Relaxed surfaces of Ba7TiN6 (Pbcn)

Miller indices refer to the conventional cell with roughly a = 12.6 Å, b = 7.1 Å, c = 14.6 Å. A slab's termination, or an adsorbate's site, needn't be the most stable one. Unless it was free, the lattice is the bulk crystal's, which may come from another functional.

A (112) slab (84 Ba, 72 N and 12 Ti atoms), relaxed in r2SCAN+rVV10 with the first 68 atoms held:
168
Lattice="14.1363 0 0 6.8452 18.7967 0 0 0 30.3547" pbc="T T F"
Ba 14.8 9.543 12.218
Ba 17.352 14.352 12.164
Ba 7.09 16.327 12.531
Ba 14.158 16.327 12.531
Ba 6.864 4.535 12.581
N 12.621 7.61 12.61
N 11.783 15.088 13.113
Ba 17.54 18.163 13.142
Ba 3.178 6.371 13.193
Ba 10.246 6.371 13.193
Ba 9.604 13.155 13.505
N 15.564 4.116 13.619
Ba 7.052 8.347 13.56
Ba 3.894 10.246 13.702
Ba 12.744 3.602 13.768
N 12.722 1.031 13.945
N 18.851 15.963 13.851
Ba 11.682 9.983 14.013
N 9.077 10.438 13.952
Ba 7.539 1.311 14.092
N 9.625 3.705 14.107
N 7.249 14.165 14.209
Ba 15.306 12.523 14.335
Ba 1.192 1.048 14.403
N 18.425 12.874 14.379
Ba 10.284 17.024 14.415
Ba 4.31 2.891 14.532
Ti 5.403 14.404 14.813
Ti 12.471 14.404 14.813
N 4.962 0.251 14.888
Ba 13.932 7.285 14.898
N 15.453 9.641 14.881
N 12.486 12.463 14.867
N 14.317 15.041 14.946
N 6.664 3.756 15.408
Ti 8.511 4.393 15.541
Ti 15.579 4.393 15.541
N 8.496 6.334 15.488
N 5.528 9.156 15.473
Ba 7.049 11.511 15.456
N 16.019 18.546 15.467
Ba 16.672 15.905 15.822
Ba 10.698 1.773 15.939
N 2.557 5.923 15.976
Ba 5.675 6.274 16.02
Ba 19.79 17.749 15.951
N 13.732 4.632 16.146
N 11.357 15.092 16.248
Ba 9.299 8.814 16.342
Ba 13.442 17.486 16.263
N 11.905 8.359 16.403
N 8.259 17.765 16.409
N 2.13 2.833 16.504
Ba 8.238 15.195 16.586
Ba 17.088 8.551 16.653
N 5.418 14.681 16.736
Ba 11.378 5.642 16.849
Ba 13.929 10.45 16.795
Ba 3.442 0.634 17.212
N 9.199 3.709 17.241
Ba 10.735 12.425 17.162
Ba 17.803 12.425 17.162
N 8.36 11.186 17.744
Ba 6.824 2.47 17.824
Ba 13.892 2.47 17.824
Ba 14.117 14.261 17.773
Ba 6.181 9.253 18.136
Ba 3.63 4.445 18.191
Ba 3.286 1.165 7.973
Ba 10.252 1.209 7.979
Ba 14.372 3.564 8.497
Ba 13.073 16.902 8.642
N 15.109 18.789 8.571
Ba 16.064 7.524 9.058
N 4.611 7.706 9.145
Ba 11.174 12.103 9.117
Ba 7.467 14.268 9.079
Ba 11.154 5.673 9.183
N 1.329 1.135 9.349
N 10.601 18.083 9.442
Ba 15.205 13.885 9.457
N 12.681 14.331 9.549
Ba 18.756 16.348 9.481
N 2.077 4.864 9.552
Ba 4.647 5.193 9.551
N 13.004 7.32 9.679
Ba 6.881 2.02 9.834
Ba 7.745 6.756 9.842
Ba 18.093 11.208 9.883
N 7.424 16.712 9.977
N 10.843 0.074 10.113
N 5.049 13.713 10.24
Ti 15.862 18.142 10.219
Ti 8.71 18.205 10.157
N 8.268 4.193 10.269
N 12.596 3.7 10.498
N 15.933 16.221 10.485
N 9.214 13.064 10.615
N 10.088 7.57 10.808
Ba 10.544 15.431 10.753
Ti 4.728 8.249 10.924
Ti 11.927 8.313 10.916
Ba 13.225 1.027 10.989
N 11.756 10.282 11.067
Ba 9.099 10.159 11.279
Ba 2.335 2.854 11.379
Ba 14.132 5.71 11.389
Ba 10.087 2.765 11.49
N 16.976 8.31 11.467
N 5.551 10.005 11.452
N 7.947 0.187 11.599
N 15.411 12.416 11.722
N 4.943 2.75 11.799
N 5.609 6.744 11.821
Ba 4.787 0.221 11.922
Ba 12.801 12.721 11.894
N 8.878 18.486 12.032
Ba 6.497 12.497 12.051
N 12.103 0.311 18.322
Ba 14.484 6.299 18.304
Ba 16.195 18.575 18.433
Ba 8.18 6.076 18.46
N 15.372 12.053 18.534
N 5.57 6.38 18.632
N 16.038 16.047 18.555
N 13.035 18.61 18.755
N 15.431 8.791 18.903
N 4.006 10.487 18.887
Ba 10.895 16.032 18.865
Ba 6.85 13.086 18.966
Ba 18.646 15.942 18.976
Ba 11.883 8.638 19.075
N 9.226 8.514 19.287
Ti 9.055 10.484 19.439
Ti 16.254 10.547 19.431
Ba 7.756 17.769 19.366
N 10.894 11.227 19.547
Ba 10.438 3.366 19.602
N 11.767 5.733 19.74
N 5.048 2.576 19.87
N 8.385 15.096 19.857
Ti 5.119 0.655 20.136
N 15.933 5.084 20.115
N 12.713 14.604 20.085
Ti 12.271 0.592 20.198
N 10.139 18.723 20.242
N 13.558 2.085 20.378
Ba 2.888 7.588 20.471
Ba 13.236 12.041 20.513
Ba 14.1 16.776 20.521
N 7.977 11.477 20.675
N 8.301 4.465 20.806
Ba 16.335 13.604 20.804
N 18.904 13.932 20.803
N 10.381 0.714 20.912
Ba 2.225 2.448 20.873
Ba 5.777 4.912 20.898
N 19.653 17.662 21.006
Ba 9.808 6.694 21.238
N 16.37 11.09 21.21
Ba 9.828 13.124 21.172
Ba 13.515 4.529 21.276
Ba 4.917 11.272 21.297
Ba 7.909 1.894 21.712
N 5.873 0.008 21.784
Ba 6.61 15.233 21.858
Ba 10.73 17.588 22.376
Ba 17.696 17.632 22.382

A (100) slab (28 Ba, 24 N and 4 Ti atoms), relaxed in r2SCAN+rVV10 with the first 20 atoms held:
56
Lattice="6.9558 0 0 0 14.3749 0 0 0 29.0753" pbc="T T F"
N 4.049 2.144 12.11
N 2.907 9.331 12.11
N 1.754 4.166 12.917
N 5.201 11.354 12.917
N 6.253 7.182 13.482
N 0.703 14.37 13.482
Ba 4.172 5.392 14.053
Ba 2.784 12.579 14.053
Ba 2.273 1.847 14.346
Ba 4.683 9.034 14.346
Ba 5.751 1.847 14.73
Ba 1.205 9.034 14.73
Ba 0.694 5.392 15.022
Ba 6.262 12.579 15.022
N 2.775 7.182 15.593
N 4.181 14.37 15.593
N 5.232 4.166 16.159
N 1.723 11.354 16.159
N 0.571 2.144 16.966
N 6.385 9.331 16.966
Ba 2.12 5.068 8.683
Ba 4.836 12.255 8.683
Ba 6.178 1.927 8.802
Ba 0.778 9.115 8.802
N 0.594 6.942 9.627
N 6.362 14.13 9.627
N 1.354 2.974 10.094
N 5.602 10.161 10.094
N 3.685 5.05 10.74
N 3.27 12.237 10.74
Ba 1.812 0.257 10.818
Ba 5.144 7.444 10.818
Ti 2.798 3.505 11.442
Ti 4.158 10.693 11.442
Ba 6.359 4.036 11.537
Ba 0.597 11.223 11.537
Ba 1.742 6.918 11.947
Ba 5.213 14.106 11.947
Ba 5.22 6.918 17.129
Ba 1.735 14.106 17.129
Ba 2.881 4.036 17.538
Ba 4.075 11.223 17.538
Ti 6.276 3.505 17.633
Ti 0.68 10.693 17.633
Ba 5.29 0.257 18.258
N 0.207 5.05 18.336
Ba 1.666 7.444 18.258
N 6.748 12.237 18.336
N 4.832 2.974 18.981
N 2.124 10.161 18.981
N 4.072 6.942 19.449
N 2.884 14.13 19.449
Ba 2.7 1.927 20.273
Ba 4.256 9.115 20.273
Ba 5.598 5.068 20.392
Ba 1.358 12.255 20.392

A (100) slab (56 Ba, 48 N and 8 Ti atoms), relaxed in r2SCAN+rVV10 with the first 20 atoms held:
112
Lattice="6.9558 0 0 0 14.3749 0 0 0 41.3819" pbc="T T F"
N 0.571 5.044 18.263
N 6.385 12.231 18.263
N 5.232 3.021 19.07
N 1.723 10.209 19.07
N 2.775 0.005 19.636
N 4.181 7.193 19.636
Ba 0.694 1.796 20.207
Ba 6.262 8.983 20.207
Ba 5.751 5.341 20.499
Ba 1.205 12.528 20.499
Ba 2.273 5.341 20.883
Ba 4.683 12.528 20.883
Ba 4.172 1.796 21.175
Ba 2.784 8.983 21.175
N 6.253 0.005 21.746
N 0.703 7.193 21.746
N 1.754 3.021 22.312
N 5.201 10.209 22.312
N 4.049 5.044 23.119
N 2.907 12.231 23.119
Ba 2.002 5.181 8.69
Ba 4.954 12.368 8.69
Ba 6.033 2.123 9.02
Ba 0.923 9.311 9.02
N 0.553 7.063 9.656
N 6.403 14.25 9.656
N 1.257 3.12 10.127
N 5.699 10.308 10.127
Ba 1.903 0.371 10.66
Ba 5.053 7.558 10.66
N 3.474 5.238 10.781
N 3.481 12.425 10.781
Ti 2.662 3.655 11.477
Ti 4.294 10.842 11.477
Ba 6.218 4.356 11.597
Ba 0.738 11.544 11.597
Ba 1.683 7.043 11.968
Ba 5.273 14.231 11.968
N 4.03 2.382 12.056
N 2.926 9.569 12.056
N 1.633 4.175 13.044
N 5.323 11.362 13.044
N 6.057 6.89 13.229
N 0.899 14.078 13.229
Ba 3.961 5.394 14.11
Ba 2.995 12.582 14.11
Ba 2.229 1.744 14.179
Ba 4.727 8.932 14.179
Ba 5.768 2.004 14.703
Ba 1.188 9.192 14.703
Ba 0.598 5.471 15.043
Ba 6.357 12.659 15.043
N 4.225 0.146 15.575
N 2.731 7.334 15.575
N 5.202 4.197 16.182
N 1.754 11.384 16.182
N 0.51 2.126 16.931
N 6.446 9.314 16.931
Ba 5.105 6.91 17.205
Ba 1.851 14.098 17.205
Ba 2.96 3.525 17.586
Ti 6.393 3.605 17.62
Ba 3.995 10.713 17.586
Ti 0.563 10.793 17.62
Ba 5.216 0.321 18
Ba 1.739 7.508 18
Ba 1.739 0.321 23.382
Ba 5.217 7.508 23.382
Ba 6.438 3.525 23.796
Ti 2.915 3.605 23.762
Ba 0.517 10.713 23.796
Ti 4.041 10.793 23.762
Ba 1.627 6.91 24.177
Ba 5.329 14.098 24.177
N 3.988 2.126 24.451
N 2.968 9.314 24.451
N 1.724 4.197 25.2
N 5.232 11.384 25.2
N 0.747 0.146 25.807
N 6.209 7.334 25.807
Ba 4.076 5.471 26.339
Ba 2.879 12.659 26.339
Ba 2.29 2.004 26.679
Ba 4.666 9.192 26.679
Ba 5.707 1.744 27.203
Ba 1.249 8.932 27.203
Ba 0.483 5.394 27.272
Ba 6.473 12.582 27.272
N 2.579 6.89 28.153
N 4.377 14.078 28.153
N 5.111 4.175 28.338
N 1.845 11.362 28.338
N 0.552 2.382 29.326
N 6.404 9.569 29.326
Ba 5.161 7.043 29.414
Ba 1.795 14.231 29.414
Ba 2.74 4.356 29.785
Ba 4.216 11.544 29.785
Ti 6.14 3.655 29.905
Ti 0.816 10.842 29.905
N 6.952 5.238 30.601
N 0.003 12.425 30.601
Ba 5.381 0.371 30.722
Ba 1.575 7.558 30.722
N 4.735 3.12 31.255
N 2.221 10.308 31.255
N 4.031 7.063 31.726
N 2.925 14.25 31.726
Ba 2.555 2.123 32.362
Ba 4.401 9.311 32.362
Ba 5.48 5.181 32.692
Ba 1.476 12.368 32.692

A (211) slab (84 Ba, 72 N and 12 Ti atoms), relaxed in r2SCAN+rVV10 with the first 56 atoms held:
168
Lattice="15.9694 0 0 -6.0595 17.5576 0 0 0 28.496" pbc="T T F"
Ba 12.536 3.938 12.289
Ba 1.253 13.233 12.387
N 9.666 1.487 12.606
Ba 14.961 1.281 12.732
Ti 11.458 0.766 12.806
Ba 6.933 1.344 12.794
N -0.852 8.624 12.81
Ba 8.406 9.576 12.837
N 1.759 10.434 12.771
Ba 4.492 10.248 12.917
N -2.576 16.35 12.907
N 5.395 16.369 12.927
Ba -3.536 10.311 12.979
N -1.061 11.844 13.025
N 6.91 11.864 13.045
Ba 8.772 13.919 13.061
N 6.159 4.1 13.248
N 11.123 12.882 13.251
Ba 4.754 13.832 13.385
Ba 3.018 1.435 13.464
Ba -0.377 5.602 13.514
Ti -0.033 10.246 13.496
Ba 3.641 5.279 13.607
Ba 11.021 6.849 13.792
N 4.644 7.812 13.937
N 9.608 16.594 13.941
N 0.663 2.987 14.08
Ba 7.142 6.288 14.189
Ba -0.262 15.735 14.307
N 12.276 1.479 14.416
N 13.241 5.43 14.555
N 2.236 14.212 14.559
Ba -4.141 15.174 14.704
Ba 3.239 16.744 14.889
Ba 9.921 3.03 15.032
Ti 6.913 11.777 15
Ba 7.258 16.421 14.982
Ba 2.126 8.191 15.111
N 6.781 0.366 15.248
N 11.726 9.142 15.245
Ba -1.892 8.104 15.435
N -0.03 10.159 15.451
N 7.941 10.179 15.471
Ba 10.416 11.712 15.517
N 1.485 5.654 15.569
N 9.456 5.674 15.589
Ba 2.388 11.776 15.579
Ba 6.007 3.121 15.702
Ti 1.482 3.7 15.69
N 5.121 11.589 15.725
Ba -1.526 12.447 15.659
N 7.732 13.4 15.686
Ba 13.948 3.185 15.764
N 3.274 2.979 15.89
Ba 5.627 8.79 16.109
Ba 0.404 0.528 16.207
Ba 4.05 8.344 7.926
Ba 9.138 16.677 7.938
Ba -3.448 13.884 8.196
Ba 7.416 5.386 8.292
Ba -0.205 5.945 8.301
Ba 11.515 5.613 8.407
Ti 8.495 13.626 8.365
Ba 4.378 14.96 8.362
N 13.287 7.355 8.636
Ba 11.65 9.27 8.555
N 7.082 14.84 8.594
N 9.546 7.255 8.732
Ba 2.429 1.379 8.829
N 2.019 4.035 8.816
N 4.894 6.095 8.823
N 1.968 7.218 8.864
N 10.067 14.507 8.934
Ba 6.883 0.831 8.972
Ba 7.732 9.32 8.956
N 8.322 11.919 9.003
Ba 0.138 14.981 9.058
N 3.068 17.102 9.103
Ti 2.993 5.635 9.265
Ba 14.123 2.436 9.369
N 7.636 3.195 9.654
N -3.297 11.931 9.685
N -0.065 0.611 9.843
Ba 10.203 1.752 9.785
N 0.41 12.71 9.781
N -2.433 15.782 9.819
Ba 2.644 11.58 9.851
N 5.226 9.593 9.98
Ba -1.056 10.769 10.11
Ba 6.139 12.156 10.438
N 3.887 13.66 10.626
Ba 5.08 3.626 10.676
Ti 9.814 7.282 10.656
Ba 10.404 11.824 10.672
N -1.288 4.462 10.785
Ba 7.058 16.276 10.867
N 3.894 1.24 10.96
N 10.973 5.751 11.053
Ba 13.456 7.071 11.091
N 10.638 8.987 11.144
Ba -4.866 16.145 11.117
N 12.52 1.247 11.214
Ba 1.153 3.601 11.151
N 2.919 5.605 11.201
Ba 5.463 7.253 11.192
Ti -1.692 16.901 11.216
Ba 1.658 8.011 11.344
N 0.209 16.594 11.281
Ba 2.928 16.158 11.442
Ba 8.656 4.284 11.729
N 8.172 7.109 11.654
Ba -2.47 13.604 11.783
Ba 9.351 8.419 16.713
Ba 4.283 0.182 16.767
N -1.292 14.915 16.842
Ba 3.952 5.865 17.054
N 6.671 5.429 17.215
Ba 5.222 14.012 17.152
Ba 11.787 0.865 17.345
N 0.42 3.219 17.282
Ti 8.573 5.123 17.28
Ba 1.417 14.77 17.304
N 3.961 16.419 17.295
Ba 11.746 5.879 17.379
N -3.758 13.036 17.352
Ba 9.394 14.952 17.405
N -4.093 16.272 17.443
N 9.046 3.226 17.536
Ba -0.177 5.747 17.629
N 14.228 0.003 17.711
Ba 7.86 0.84 17.82
Ba 12.446 10.199 17.824
Ti -2.934 14.741 17.84
N 2.994 8.363 17.87
Ba 0.742 9.867 18.058
Ba 7.936 11.254 18.386
N 1.654 12.43 18.516
Ba 4.236 10.443 18.645
Ba 2.737 2.713 18.711
N 13.005 3.855 18.653
N 9.313 6.241 18.677
N 6.47 9.313 18.715
N 5.303 1.271 18.842
N 10.177 10.093 18.811
Ba 14.786 2.03 19.127
Ti 3.887 16.389 19.231
N 3.812 4.921 19.393
Ba 6.742 7.042 19.438
Ba 6.056 3.635 19.524
N -1.442 10.105 19.493
Ba -0.851 12.703 19.54
N 12.783 7.516 19.562
N 4.912 14.805 19.632
N 10.921 0.431 19.68
Ba 10.511 3.087 19.667
N 1.986 15.928 19.673
N -2.666 14.768 19.764
N -0.201 7.183 19.902
Ba 11.2 12.753 19.941
N 9.563 14.668 19.86
Ba 2.502 7.064 20.134
Ti -1.614 8.397 20.131
Ba -4.635 16.411 20.089
Ba 7.085 16.078 20.195
Ba -0.535 16.637 20.205
Ba 10.328 8.139 20.3
Ba 13.712 5.346 20.558
Ba 2.83 13.679 20.57

A (211) slab (140 Ba, 120 N and 20 Ti atoms), relaxed in r2SCAN+rVV10 with the first 56 atoms held:
280
Lattice="15.9694 0 0 -6.0595 17.5576 0 0 0 37.2735" pbc="T T F"
Ba 9.506 8.403 16.677
Ba 4.283 0.142 16.776
N 6.636 5.953 16.994
Ba 11.931 5.746 17.121
Ti 8.428 5.231 17.195
Ba 3.903 5.81 17.183
N -3.881 13.089 17.199
Ba 5.377 14.042 17.226
N -1.271 14.9 17.16
N 0.454 3.258 17.296
N 8.425 3.278 17.316
Ba 1.462 14.713 17.306
Ba 11.802 0.828 17.45
Ba 9.404 14.777 17.368
N -4.091 16.31 17.414
N 3.881 16.33 17.434
N 3.129 8.565 17.637
N 8.094 17.347 17.64
Ba 7.784 0.74 17.774
Ba -0.011 5.901 17.853
Ba -3.407 10.068 17.903
Ti -3.063 14.712 17.884
Ba 0.611 9.745 17.996
Ba 7.991 11.315 18.181
N 12.638 3.502 18.329
N 1.614 12.277 18.326
N -2.366 7.453 18.468
Ba 4.112 10.754 18.577
Ba 2.768 2.644 18.696
N 9.247 5.945 18.805
N 5.266 1.12 18.947
N 10.211 9.895 18.944
Ba 14.858 2.082 19.093
Ba 6.269 3.652 19.277
Ba 10.287 3.33 19.37
Ba 6.891 7.496 19.42
Ti 3.883 16.243 19.389
Ba -0.904 12.657 19.5
N 3.751 4.832 19.637
N 8.697 13.608 19.633
Ba 11.047 12.57 19.824
N -3.06 14.625 19.84
N 4.911 14.645 19.859
Ba 7.386 16.178 19.905
N -1.545 10.12 19.958
N 6.426 10.14 19.978
Ba -0.641 16.241 19.968
Ba -4.556 16.913 20.047
N 10.762 0.308 20.074
Ba 2.977 7.587 20.09
Ti -1.548 8.166 20.079
N 2.091 16.055 20.114
Ba 10.918 7.651 20.153
N 0.244 7.445 20.279
Ba 2.597 13.256 20.498
Ba 13.343 4.994 20.596
Ba 9.121 16.682 7.848
Ba 4.045 8.338 7.949
Ba -3.403 13.854 8.131
Ba 7.383 5.351 8.212
Ti 8.518 13.633 8.329
Ba 4.457 15.049 8.259
Ba 11.486 5.616 8.423
Ba -0.179 5.922 8.35
Ba 11.629 9.269 8.521
N 7.141 14.887 8.542
N 13.263 7.357 8.626
N 9.485 7.236 8.746
Ba 2.358 1.441 8.757
N 2 4.062 8.849
N 4.909 6.085 8.847
N 10.121 14.496 8.826
Ba 6.992 0.83 8.853
N 1.985 7.216 8.937
Ba 7.735 9.32 9.026
N 8.314 11.944 9.015
Ba 0.144 14.984 9.006
N 3.186 17.159 9.078
Ti 3.009 5.632 9.318
Ba 14.118 2.453 9.371
N 7.636 3.203 9.616
N -3.25 11.914 9.667
N -0.082 0.593 9.757
Ba 10.269 1.807 9.798
Ba 2.692 11.666 9.787
N 0.395 12.703 9.802
N -2.378 15.718 9.772
N 5.186 9.579 9.998
Ba -1.035 10.713 9.999
Ba 6.135 12.164 10.417
N 3.924 13.75 10.48
Ba 10.423 11.867 10.643
Ba 5.054 3.543 10.658
Ti 9.813 7.324 10.661
N -1.279 4.477 10.774
N 3.706 1.223 10.933
Ba 7.046 16.299 10.866
Ba -4.83 16.145 10.983
N 10.976 5.796 11.07
Ba 13.497 7.032 11.068
N 10.651 9.037 11.059
N 0.252 16.773 11.077
Ti -1.674 16.938 11.121
N 12.571 1.275 11.236
Ba 1.172 3.607 11.209
Ba 5.509 7.212 11.194
N 2.977 5.571 11.255
Ba 1.788 8.038 11.408
Ba 2.939 16.142 11.392
Ba 8.639 4.327 11.685
N 8.203 7.236 11.725
Ba -2.462 13.586 11.743
Ba 12.495 3.926 12.313
Ba 1.075 13.123 12.34
N 9.748 1.657 12.557
Ba 15.053 1.184 12.655
Ba 7.046 1.367 12.699
Ti 11.484 0.832 12.826
N -0.673 8.543 12.788
Ba -3.423 10.243 12.815
Ba 4.532 10.155 12.843
N 1.836 10.622 12.849
N -2.447 16.328 12.812
Ba 8.52 9.676 12.895
N 5.411 16.437 12.931
N -1.086 11.733 13.05
N 6.792 11.831 13.068
Ba 8.704 13.866 13.133
N 6.183 4.004 13.182
N 11.082 12.872 13.209
Ba 4.719 13.851 13.274
Ba 2.982 1.368 13.498
Ba -0.374 5.639 13.506
Ti 0.017 10.212 13.493
Ba 3.711 5.254 13.687
Ba 10.988 6.87 13.769
N 9.577 16.509 13.855
N 4.566 7.833 13.999
N 0.613 2.855 14.154
Ba 7.124 6.268 14.195
Ba -0.229 15.786 14.3
N 12.29 1.496 14.435
N 13.246 5.455 14.555
N 2.314 14.326 14.552
Ba -4.145 15.169 14.579
Ba 3.274 16.78 14.929
Ba 9.944 3.074 15.046
Ti 6.869 11.78 15.012
Ba 7.256 16.439 14.999
N 6.784 0.362 15.215
Ba 2.104 8.179 15.157
N 11.722 9.175 15.152
Ba -1.907 8.116 15.421
N -0.027 10.146 15.448
N 1.431 5.626 15.55
N 7.942 10.213 15.508
Ba 10.476 11.678 15.486
Ba 2.422 11.825 15.513
N 9.459 5.684 15.595
Ba -1.525 12.418 15.649
N 7.716 13.45 15.595
Ba 6.022 3.076 15.666
Ba 13.986 3.201 15.732
Ti 1.471 3.674 15.694
N 5.121 11.611 15.814
N 3.278 2.986 15.893
Ba 5.612 8.797 16.121
Ba 0.386 0.519 16.205
Ba 6.494 12.878 21.069
Ba 1.269 4.601 21.152
N 3.603 10.412 21.381
N 1.759 1.786 21.459
Ba 8.863 10.196 21.542
Ba 8.405 0.98 21.624
Ti 5.409 9.723 21.58
Ba 0.859 10.321 21.608
N -2.579 7.713 21.679
N 5.449 7.771 21.724
N 9.074 17.505 21.678
Ba 4.458 1.572 21.761
Ba 12.374 1.719 21.787
N -1.062 3.185 21.765
N 6.908 3.251 21.825
Ba 8.787 5.281 21.853
N 11.128 4.222 22.122
Ba 4.776 5.218 22.117
N 0.096 13.035 22.059
Ba -3.064 10.323 22.227
Ti 0.011 1.617 22.261
Ba -2.454 14.175 22.345
Ba 9.534 14.516 22.274
N 9.604 7.942 22.718
Ba 4.966 15.786 22.694
N -1.493 16.629 22.721
N 10.559 11.901 22.839
Ba 1.049 15.169 22.973
Ba -0.244 7.129 23.078
N 6.267 10.542 23.12
N 2.314 5.564 23.274
N 7.213 14.446 23.419
Ba 11.862 6.527 23.505
Ba 3.169 8.144 23.587
Ti 6.863 3.185 23.781
Ba 7.254 7.758 23.768
Ba 3.898 12.029 23.776
Ba -3.898 17.104 24
N 11.767 0.526 24.065
N 0.697 9.394 24.091
Ba 8.086 17.089 24.14
N 0.088 1.567 24.206
N 7.966 1.664 24.223
N -4.59 14.518 24.342
N 5.044 2.775 24.424
Ba 2.348 3.242 24.43
Ba 14.329 3.721 24.378
Ti 11.366 12.565 24.448
Ba 10.303 3.154 24.459
N 7.553 4.854 24.485
N 3.267 14.627 24.461
Ba -0.165 12.03 24.575
Ba 7.797 12.214 24.618
N -2.868 11.741 24.717
Ba 5.805 0.274 24.934
Ba 10.354 9.471 24.961
N -1.323 6.161 25.549
Ba 3.282 17.369 25.531
Ba -1.759 9.07 25.589
Ba 5.092 5.359 25.865
Ba -2.118 14.813 25.881
N 3.903 7.826 26.019
N 10.279 12.123 26.038
Ba 1.371 6.185 26.079
Ba 5.708 9.79 26.065
N 12.199 4.36 26.215
Ba 9.353 6.365 26.206
N 11.874 7.601 26.203
Ti 2.495 14.017 26.153
N 0.569 14.182 26.197
N 3.174 12.175 26.341
Ba 5.651 14.81 26.29
Ba 9.744 14.655 26.407
N 8.159 8.92 26.5
Ba 12.426 1.531 26.631
Ti 13.037 6.073 26.612
Ba 1.827 9.855 26.615
N -3.103 17.205 26.793
Ba 0.745 1.234 26.856
Ba 7.915 2.684 27.274
N 1.694 3.819 27.275
N 6.485 0.694 27.471
Ba 4.188 1.731 27.486
Ba -3.389 11.59 27.475
N 6.962 12.804 27.516
N 3.199 15.236 27.501
N 10.13 1.483 27.607
N -0.756 10.194 27.658
Ba 8.732 10.944 27.902
Ti 3.871 7.765 27.956
Ba -0.855 4.078 28.247
N -2.365 13.795 28.196
N 14.535 1.453 28.259
N 4.895 6.181 28.337
Ba 0.677 15.97 28.267
N 1.971 7.312 28.427
N 4.88 9.335 28.424
Ba -0.112 12.568 28.421
N 6.669 16.458 28.448
N 13.364 6.162 28.528
Ba 4.522 11.956 28.516
N 9.587 6.041 28.647
N 9.649 16.068 28.732
Ba 11.22 4.129 28.752
Ba 7.059 7.475 28.923
Ba 11.363 7.781 28.85
Ti 8.272 17.322 28.945
Ba -3.637 15.905 29.014
Ba -0.503 8.046 29.061
Ba 4.223 17.101 29.142
Ba 2.835 5.059 29.325
Ba 7.669 14.272 29.425

A (101) slab (56 Ba, 48 N and 8 Ti atoms), relaxed in r2SCAN+rVV10 with the first 70 atoms held:
112
Lattice="6.9558 0 0 0 18.9233 0 0 0 36.1537" pbc="T T F"
Ba 1.689 10.881 12.18
Ba 5.167 0.959 12.574
Ba 1.788 1.958 12.809
Ba 5.266 10.959 13.203
Ba 6.262 4.508 13.493
N 2.907 8.87 13.593
N 5.232 17.14 13.551
Ba 2.273 14.199 13.682
Ba 5.751 14.448 13.974
N 4.181 2.777 14.224
Ba 2.784 5.138 14.229
N 0.703 12.23 14.231
N 5.201 6.808 14.296
N 0.571 0.252 14.578
Ba 0.497 8.19 15.029
Ti 4.024 8.19 15.029
Ba 2.981 17.651 15.029
Ti 6.409 17.651 15.029
N 0.571 16.128 15.479
N 0.703 4.149 15.827
N 5.201 9.571 15.762
Ba 2.784 11.242 15.829
N 4.181 13.603 15.834
Ba 5.751 1.931 16.084
Ba 2.273 2.181 16.376
N 2.907 7.51 16.465
N 5.232 18.163 16.507
Ba 6.262 11.872 16.565
Ba 5.266 5.421 16.855
Ba 1.788 14.422 17.249
Ba 5.167 15.421 17.484
Ba 1.689 5.499 17.878
N 1.723 11.68 18.225
Ba 0.694 17.971 18.168
N 4.049 3.41 18.267
Ba 4.683 8.739 18.356
Ba 1.205 8.988 18.648
N 6.253 6.771 18.905
N 2.775 16.24 18.898
Ba 4.172 18.601 18.903
N 1.754 1.348 18.97
N 6.385 13.715 19.253
Ti 2.931 2.73 19.703
Ba 6.459 2.73 19.703
Ti 0.546 12.192 19.703
Ba 3.975 12.192 19.703
N 6.385 10.668 20.154
N 1.754 4.111 20.437
Ba 4.172 5.782 20.503
N 2.775 8.143 20.508
N 6.253 17.613 20.501
Ba 1.205 15.395 20.758
N 4.049 2.05 21.139
Ba 4.683 15.644 21.05
Ba 0.694 6.412 21.239
N 1.723 12.703 21.181
Ba 1.689 18.884 21.529
Ba 5.167 8.962 21.923
Ba 1.788 9.961 22.158
Ba 5.266 0.039 22.552
Ba 6.262 12.512 22.842
N 5.232 6.22 22.9
N 2.907 16.873 22.942
Ba 2.273 3.279 23.031
Ba 5.751 3.529 23.322
N 0.703 1.311 23.579
N 4.181 10.78 23.573
Ba 2.784 13.142 23.578
N 5.201 14.812 23.644
N 0.571 8.255 23.927
Ba 1.114 6.251 8.158
Ba 0.546 10.078 8.815
N 1.737 3.944 9.003
Ba 1.119 1.395 9.183
Ba 3.971 10.606 9.325
N 2.329 8.485 9.569
N 4.409 14.494 9.587
N 1.907 12.118 9.719
N 6.437 5.786 10.179
Ba 4.103 4.091 10.269
Ba 6.523 13.47 10.408
Ti 0.652 4.287 10.542
Ti 2.986 13.626 10.469
Ba 3.913 16.781 10.723
N 6.094 9.796 10.97
N 2.416 0.135 11.089
N 6.675 2.648 11.052
N 1.834 15.065 11.22
Ba 4.624 7.672 11.438
Ba 1.145 7.514 11.575
N 1.94 4.849 11.863
Ba 0.643 17.291 11.901
N 3.853 12.799 11.965
Ti 6.432 6.678 24.329
Ti 4.032 16.234 24.354
Ba 2.985 6.558 24.504
N 0.494 5.11 24.748
Ba 0.487 16.31 24.654
N 5.035 17.77 25.146
N 0.824 11.998 25.186
Ba 2.962 0.552 25.34
N 4.601 2.483 25.278
Ba 5.785 9.638 25.503
Ba 2.221 10.084 25.537
N 5.229 6.998 25.789
N 3.127 15.367 25.825
Ba 6.48 1.016 25.868
Ba 5.237 13.418 25.997
Ba 5.902 4.771 26.79
N 6.587 15.179 26.956
Ba 1.614 13.874 27.297
Ba 4.777 16.7 27.534
